Relaxed structures from a DFT study of interstitial H near the interface of SiO2 on the polar faces of 4H-SiC

They can include metastable forms and reference structures, such as a clean host or a free molecule. Learned potentials proposed many of the starting structures, and made any amorphous part.

A periodic cell (C182H17O126Si240, charge +1), relaxed in HSE06:
565
Lattice="10.6704 11.089 0 -11.524 11.089 0 -0.8096 0.6209 25.9901" pbc="T T T"
C 4.058 4.634 0.517
C 3.629 15.723 0.513
C 3.166 7.625 0.638
C 2.739 18.713 0.641
C 0.968 5.301 0.733
C -4.945 6.863 0.715
C 6.154 6.863 0.716
C -2.827 9.032 0.716
C 8.272 9.031 0.715
C -3.562 12.136 0.75
C 7.535 12.136 0.743
C -6.59 12.723 0.665
C 4.506 12.723 0.658
C 0.541 16.389 0.739
C 1.886 2.381 0.776
C -1.084 3.052 0.803
C -1.915 6.068 0.815
C 0.179 8.291 0.817
C -5.794 9.817 0.798
C 5.304 9.817 0.793
C -8.78 10.56 0.776
C 2.315 10.562 0.772
C -0.676 11.204 0.783
C 10.423 11.203 0.781
C 1.457 13.471 0.777
C -1.512 14.141 0.809
C -4.493 14.979 0.796
C 6.603 14.98 0.789
C -2.341 17.157 0.821
C -0.245 19.378 0.821
Si 2.75 5.852 1.18
Si -7.897 13.987 1.246
Si 3.198 13.987 1.243
Si 2.323 16.94 1.182
Si -6.224 8.086 1.343
Si 4.873 8.086 1.341
Si -4.065 10.328 1.286
Si 7.032 10.327 1.281
Si -5.79 16.218 1.305
Si 5.306 16.219 1.301
Si 0.605 3.58 1.396
Si -2.362 4.32 1.399
Si -0.229 6.585 1.444
Si -3.246 7.322 1.357
Si 1.892 8.82 1.352
Si -1.119 9.501 1.389
Si -7.064 11.043 1.376
Si 4.032 11.044 1.369
Si -10.066 11.751 1.393
Si 1.03 11.752 1.393
Si -4.928 13.265 1.367
Si 6.168 13.265 1.359
Si 0.178 14.669 1.402
Si -2.788 15.409 1.406
Si -3.672 18.411 1.36
Si 1.467 19.907 1.357
Si -1.544 20.589 1.388
Si -1.893 12.455 1.515
Si 9.205 12.455 1.509
Si -0.654 17.673 1.451
C 2.75 5.843 3.132
C 2.321 16.932 3.137
C -3.224 7.32 3.24
C -6.222 8.073 3.227
C 4.876 8.072 3.226
C 1.903 8.806 3.238
C -4.065 10.314 3.205
C 7.033 10.313 3.2
C 4.033 11.037 3.248
C 6.165 13.241 3.244
C -7.904 13.987 3.173
C 3.191 13.989 3.171
C -5.797 16.2 3.207
C 5.298 16.201 3.202
C -3.649 18.408 3.244
C 1.477 19.894 3.245
C 0.618 3.609 3.273
C -2.364 4.358 3.27
C -0.223 6.572 3.296
C -1.101 9.523 3.27
C -7.063 11.036 3.254
C -10.056 11.757 3.272
C 1.039 11.759 3.272
C -1.924 12.479 3.349
C 9.174 12.477 3.342
C -4.93 13.241 3.253
C 0.19 14.699 3.28
C -2.79 15.447 3.28
C -0.65 17.66 3.304
C -1.526 20.61 3.27
Si 2.34 4.125 3.825
Si 4.447 6.341 3.827
Si -4.508 8.573 3.84
Si 6.591 8.572 3.839
Si 4.88 14.477 3.845
Si 1.911 15.215 3.831
Si 4.019 17.431 3.828
Si 0.209 1.896 3.926
Si -0.654 4.844 3.894
Si -3.662 5.595 3.856
Si 1.495 7.072 3.851
Si -1.519 7.805 3.891
Si -7.492 9.308 3.873
Si 3.604 9.308 3.865
Si 0.616 10.027 3.883
Si -2.373 10.753 3.91
Si 8.725 10.751 3.903
Si -5.355 11.519 3.872
Si 5.742 11.519 3.862
Si -8.34 12.268 3.863
Si 2.756 12.269 3.859
Si -0.219 12.986 3.932
Si -3.227 13.723 3.903
Si 7.87 13.723 3.893
Si -6.216 14.476 3.851
Si -1.081 15.933 3.905
Si -4.088 16.684 3.863
Si 1.068 18.161 3.861
Si -1.944 18.893 3.895
Si 0.191 21.115 3.886
C 2.343 4.125 5.736
C -3.658 5.597 5.748
C 4.453 6.342 5.733
C 1.492 7.074 5.746
C -4.509 8.568 5.74
C 6.591 8.565 5.741
C 4.884 14.471 5.745
C 1.911 15.215 5.745
C 4.024 17.433 5.732
C 0.2 1.897 5.799
C -0.656 4.849 5.772
C -1.515 7.808 5.772
C -7.492 9.305 5.768
C 3.605 9.306 5.758
C 0.619 10.03 5.776
C -2.375 10.76 5.792
C 8.724 10.754 5.783
C -5.355 11.509 5.766
C 5.741 11.507 5.753
C -8.341 12.261 5.765
C 2.756 12.264 5.76
C -0.228 12.988 5.807
C -3.229 13.724 5.786
C 7.869 13.721 5.773
C -6.212 14.47 5.753
C -1.084 15.939 5.786
C -4.083 16.685 5.758
C 1.063 18.162 5.758
C -1.94 18.897 5.779
C 0.195 21.119 5.78
Si 0.639 3.628 6.378
Si -2.371 4.362 6.37
Si 2.759 5.844 6.375
Si -0.218 6.579 6.366
Si -3.235 7.328 6.36
Si -6.214 8.068 6.371
Si 4.882 8.069 6.362
Si 1.906 8.798 6.382
Si -1.088 9.532 6.397
Si -4.084 10.278 6.399
Si 7.014 10.28 6.389
Si -7.061 11.027 6.395
Si 4.036 11.028 6.384
Si -10.043 11.758 6.404
Si 1.055 11.757 6.4
Si -1.945 12.49 6.399
Si 9.151 12.485 6.383
Si -4.94 13.229 6.387
Si 6.157 13.228 6.373
Si -7.913 13.979 6.385
Si 3.185 13.982 6.385
Si 0.208 14.717 6.394
Si -2.798 15.451 6.383
Si -5.795 16.197 6.364
Si 5.301 16.201 6.358
Si 2.335 16.933 6.386
Si -0.646 17.668 6.38
Si -3.657 18.416 6.366
Si 1.48 19.887 6.394
Si -1.511 20.622 6.398
C -2.366 4.358 8.248
C -0.214 6.583 8.242
C -3.237 7.335 8.236
C 5.298 16.203 8.242
C 0.646 3.628 8.257
C 2.755 5.843 8.272
C -6.212 8.066 8.267
C 4.883 8.069 8.257
C -9.191 8.798 8.286
C 1.906 8.798 8.272
C -1.087 9.537 8.28
C -4.084 10.282 8.29
C 7.013 10.286 8.28
C -7.062 11.024 8.294
C 4.035 11.024 8.28
C -10.044 11.76 8.295
C 1.055 11.758 8.287
C -1.946 12.492 8.28
C 9.151 12.481 8.256
C -4.941 13.222 8.277
C 6.153 13.218 8.255
C -7.911 13.971 8.286
C 3.187 13.976 8.282
C 0.208 14.717 8.282
C -2.795 15.45 8.268
C -5.796 16.196 8.257
C 2.331 16.932 8.284
C -0.644 17.67 8.263
C -3.656 18.422 8.25
C -1.508 20.626 8.284
Si -1.057 3.107 8.844
Si -1.936 6.116 8.819
Si 6.564 14.95 8.83
Si -2.361 17.193 8.846
Si 1.048 5.347 8.902
Si -4.934 6.833 8.885
Si -7.907 7.567 8.917
Si 3.185 7.567 8.902
Si 0.197 8.301 8.892
Si -2.801 9.046 8.899
Si -5.789 9.784 8.922
Si 5.308 9.79 8.908
Si -8.764 10.524 8.918
Si 2.334 10.522 8.905
Si -11.759 11.269 8.906
Si -0.66 11.265 8.901
Si -3.65 12.005 8.921
Si 7.448 12.014 8.907
Si -6.639 12.742 8.946
Si 4.456 12.743 8.932
Si -9.615 13.49 8.923
Si 1.486 13.487 8.917
Si -1.499 14.21 8.886
Si -4.519 14.948 8.857
Si -7.503 15.695 8.897
Si 3.608 15.698 8.914
Si 0.629 16.437 8.916
Si -5.366 17.928 8.866
Si -0.228 19.388 8.907
Si -3.224 20.149 8.883
C -1.042 3.092 10.704
C -1.937 6.12 10.666
C -4.528 14.944 10.73
C 6.557 14.939 10.679
C -2.367 17.2 10.718
C 1.045 5.341 10.811
C -4.932 6.832 10.781
C -7.902 7.568 10.822
C 3.189 7.566 10.807
C 0.195 8.292 10.781
C -2.8 9.044 10.793
C -5.788 9.784 10.826
C 5.31 9.789 10.813
C -8.767 10.524 10.806
C 2.334 10.52 10.792
C -11.762 11.275 10.799
C -0.659 11.271 10.786
C -3.643 12.008 10.828
C 7.453 12.02 10.817
C -9.613 13.497 10.831
C 1.487 13.49 10.815
C -1.499 14.21 10.781
C -7.514 15.693 10.801
C 3.613 15.698 10.82
C 0.629 16.43 10.824
C -5.367 17.93 10.762
C -0.234 19.377 10.803
C -3.224 20.163 10.777
C -6.635 12.743 10.884
C 4.456 12.74 10.861
Si -2.364 4.354 11.085
Si -2.808 15.46 11.23
Si -5.802 16.187 11.309
Si -3.647 18.437 11.309
Si -1.509 1.428 11.449
Si -5.324 5.095 11.383
Si 2.746 5.848 11.439
Si -0.263 6.56 11.388
Si -3.216 7.297 11.382
Si 4.887 8.074 11.443
Si -9.195 8.799 11.421
Si 1.894 8.799 11.405
Si -1.081 9.538 11.383
Si -4.077 10.274 11.437
Si 7.014 10.3 11.426
Si -10.049 11.764 11.407
Si 1.054 11.757 11.393
Si -1.929 12.492 11.445
Si 6.179 13.26 11.443
Si 0.201 14.703 11.448
Si -0.672 17.642 11.418
Si -1.502 20.637 11.392
Si 0.602 3.62 11.451
Si -6.194 8.06 11.463
Si -7.073 10.995 11.485
Si 4.022 11.002 11.47
Si -4.906 13.242 11.472
Si -7.925 13.986 11.502
Si 3.178 13.99 11.492
Si 2.345 16.934 11.452
C -2.355 4.334 12.807
C -2.848 15.491 13.055
C 1.068 11.749 13.247
C -5.795 16.193 13.204
C -3.648 18.441 13.228
C -5.276 5.082 13.261
C 2.76 5.862 13.345
C -0.291 6.526 13.287
C -3.197 7.265 13.276
C -9.215 8.795 13.294
C 1.877 8.79 13.278
C -1.074 9.544 13.251
C -4.073 10.273 13.324
C 7.015 10.304 13.313
C -10.044 11.766 13.263
C -0.703 17.593 13.335
C -1.507 20.638 13.262
C -1.512 1.449 13.425
C 0.565 3.621 13.401
C -6.176 8.055 13.403
C 4.902 8.07 13.382
C -7.074 10.978 13.406
C 4.024 10.983 13.392
C -1.908 12.5 13.381
C -4.865 13.259 13.419
C 6.197 13.273 13.373
C 0.179 14.683 13.362
Si -4.085 16.711 13.419
C 2.365 16.947 13.355
C -7.927 14.015 13.472
C 3.166 14.007 13.455
Si -0.904 4.789 13.837
Si -3.456 5.433 13.784
Si -1.504 7.806 13.838
Si -1.918 18.897 13.839
Si -2.739 2.881 13.868
Si -6.535 6.297 13.918
Si 4.496 6.332 13.902
Si 1.404 7.075 13.886
Si 6.623 8.582 13.94
Si -10.474 10.046 13.883
Si 0.622 10.035 13.87
Si -2.357 10.75 13.912
Si 8.729 10.776 13.923
Si -1.221 15.817 13.914
Si 1.012 18.163 13.905
Si 0.226 1.871 13.99
Si 2.238 4.197 14.038
Si -4.431 8.52 13.956
Si -7.537 9.211 14.039
Si 3.542 9.227 14.023
Si -5.351 11.502 13.975
Si 5.739 11.537 13.96
Si -8.36 12.232 13.966
Si 2.743 12.233 13.951
Si -0.175 12.933 13.968
Si -3.083 13.865 13.956
Si -6.154 14.499 13.956
Si 4.929 14.508 13.954
Si 1.839 15.278 14.028
C -2.375 4.404 15.125
H 1.255 7.148 15.334
C -2.153 14.906 15.36
H 0.852 18.243 15.35
O -6.301 6.159 15.544
O 4.793 6.176 15.514
O -1.556 7.939 15.466
O -10.433 10.212 15.525
O 0.686 10.193 15.513
O -2.351 10.507 15.545
O 8.728 10.496 15.549
O -2.038 18.995 15.461
O 0.427 1.656 15.648
O 1.97 4.492 15.646
O -4.101 8.561 15.584
O 6.967 8.562 15.559
O 3.328 8.936 15.638
O -5.46 11.516 15.588
O 5.638 11.535 15.575
O -8.575 12.114 15.592
O 2.535 12.106 15.579
O 0.007 12.71 15.627
O 5.093 14.718 15.582
O -5.905 14.787 15.56
O 1.545 15.575 15.639
O -7.771 8.933 15.653
H -2.888 15.59 15.804
Si -2.606 8.997 16.12
Si -3.063 20.082 16.116
H -2.392 4.444 16.21
Si -10 11.63 16.22
Si 1.115 11.611 16.205
H -1.591 14.458 16.171
Si -6.332 16.035 16.503
Si 4.756 15.999 16.513
H -0.703 1.776 17.093
Si 2.397 5.133 17.081
O 2.457 6.746 17.069
Si -8.025 8.24 17.116
Si 3.076 8.248 17.104
Si 5.789 11.838 17.143
H -1.178 12.688 17.102
Si 1.965 16.217 17.082
O 2.014 17.832 17.082
Si -5.308 11.824 17.152
O -4.072 12.846 17.325
O 7.019 12.862 17.322
O -7.643 15.64 17.346
O 3.441 15.644 17.378
O -5.264 16.409 17.643
O -4.838 5.277 17.65
O -2.349 8.94 17.686
O 4.454 12.544 17.74
O -6.641 12.552 17.729
O -2.791 20.015 17.676
O -6.573 8.183 17.803
O 4.533 8.191 17.783
O 6.067 10.401 17.85
O -9.878 11.489 17.817
O 1.222 11.479 17.805
O -1.088 1.542 17.945
O -5.039 10.397 17.87
O -1.522 12.59 17.995
O -9.026 9.093 18.058
O 2.076 9.09 18.053
O 1.522 4.596 18.324
O 1.071 15.671 18.312
Si -2.932 13.228 18.405
Si 8.174 13.245 18.386
O -2.387 3.778 18.503
O -2.822 14.85 18.517
Si 5.573 9.071 18.637
O -2.154 6.476 18.707
Si -5.528 9.061 18.651
O -2.588 17.555 18.697
Si -2.711 7.982 18.933
Si -9.622 10.317 18.937
Si 1.474 10.312 18.933
Si -3.143 19.062 18.931
O -4.322 8.066 19.042
O -4.752 19.157 19.042
Si -6.972 13.307 19.128
Si 4.115 13.304 19.136
Si -5.227 5.035 19.246
Si -5.653 16.136 19.24
O -8.53 13.702 19.266
O 2.555 13.694 19.265
O -6.041 14.579 19.374
O 5.045 14.572 19.402
Si -2.408 5.069 19.483
Si -2.836 16.151 19.483
Si 1.451 14.8 19.642
Si 1.889 3.715 19.651
H -6.278 5.931 19.718
O 0.066 10.015 19.651
H -6.714 17.02 19.712
O -0.358 21.107 19.657
O -3.381 12.549 19.8
O 7.741 12.55 19.78
O -6.237 9.554 20
O 4.859 9.561 19.982
O -3.884 5.223 20.127
O -8.583 10.663 20.15
O 2.509 10.654 20.15
O -4.314 16.32 20.124
O 0.532 3.013 20.178
O 0.096 14.098 20.179
O -2.471 19.672 20.248
O -2.051 8.592 20.257
O -6.56 12.255 20.27
O 4.523 12.254 20.282
O -1.318 4.844 20.644
O -1.747 15.936 20.646
Si -7.038 10.772 20.668
Si 4.054 10.767 20.668
Si -1.008 9.686 20.814
Si -1.436 20.77 20.814
O 2.44 4.659 20.875
O 2.003 15.749 20.862
Si -0.511 3.593 21.287
O -1.853 10.974 21.306
O 9.235 10.964 21.302
Si -2.854 12.249 21.292
Si 8.245 12.248 21.278
Si -0.942 14.684 21.29
O -1.545 2.448 21.729
O -1.979 13.544 21.735
O 1.057 6.694 21.764
O 0.627 17.784 21.764
O -0.239 9.009 22.067
O -0.672 20.095 22.071
Si 1.658 5.244 22.177
O -6.582 10.697 22.22
O 4.52 10.681 22.216
O -4.171 12.024 22.225
O 6.922 12.027 22.206
Si 1.23 16.333 22.17
O 0.418 4.212 22.481
O -0.01 15.302 22.481
Si 0.199 7.632 22.765
Si -0.23 18.719 22.767
Si -5.475 11.531 23.076
Si 5.624 11.528 23.066
O -1.12 6.788 23.223
O -1.548 17.875 23.228
O 2.535 5.493 23.513
O 2.111 16.58 23.505
O 4.794 12.654 23.842
O -6.297 12.662 23.852
O 1.149 7.92 24.048
O -2.264 4.462 24.128
O -2.693 15.552 24.134
O 0.721 19.007 24.05
O -7.405 14.79 24.248
O 3.696 14.789 24.244
O -1.341 2.032 24.339
O -6.024 5.996 24.328
O -7.165 8.187 24.289
O -4.422 8.248 24.308
O 3.934 8.189 24.29
O -4.94 10.648 24.305
O 6.167 10.652 24.297
O -1.768 13.125 24.342
O -6.451 17.085 24.33
O -4.849 19.337 24.307
O -8.719 10.117 24.355
O 2.377 10.12 24.353
O -2.392 10.383 24.362
O -11.098 11.252 24.356
O -0.005 11.252 24.356
O -8.895 12.672 24.39
O 2.198 12.674 24.385
O -2.813 21.467 24.362
Si -1.504 5.877 24.492
Si -1.932 16.965 24.498
Si -7.846 16.264 24.619
Si 3.252 16.263 24.614
Si -5.782 7.517 24.838
Si 5.316 7.517 24.839
Si -8.66 8.564 24.78
Si 2.438 8.566 24.778
Si 7.314 9.676 24.85
Si -7.443 13.294 24.77
Si 3.653 13.292 24.762
Si -3.787 9.677 24.852
Si -9.598 11.324 24.924
Si 1.496 11.326 24.921
Si -1.469 11.633 24.911
Si 9.631 11.631 24.909
Si -2.301 3.123 25.069
Si -2.728 14.212 25.075
O -0.098 5.665 25.313
O -0.525 16.754 25.319
O -2.54 6.765 25.374
O -4.076 13.232 25.366
O 7.02 13.233 25.359
O -2.967 17.854 25.381
H 0.996 3.01 25.671
H -0.652 8.868 25.712
H -6.632 10.45 25.695
H 4.465 10.448 25.69
H 0.563 14.102 25.673
H -5.271 15.587 25.692
H 5.823 15.589 25.685
H -1.074 19.951 25.717
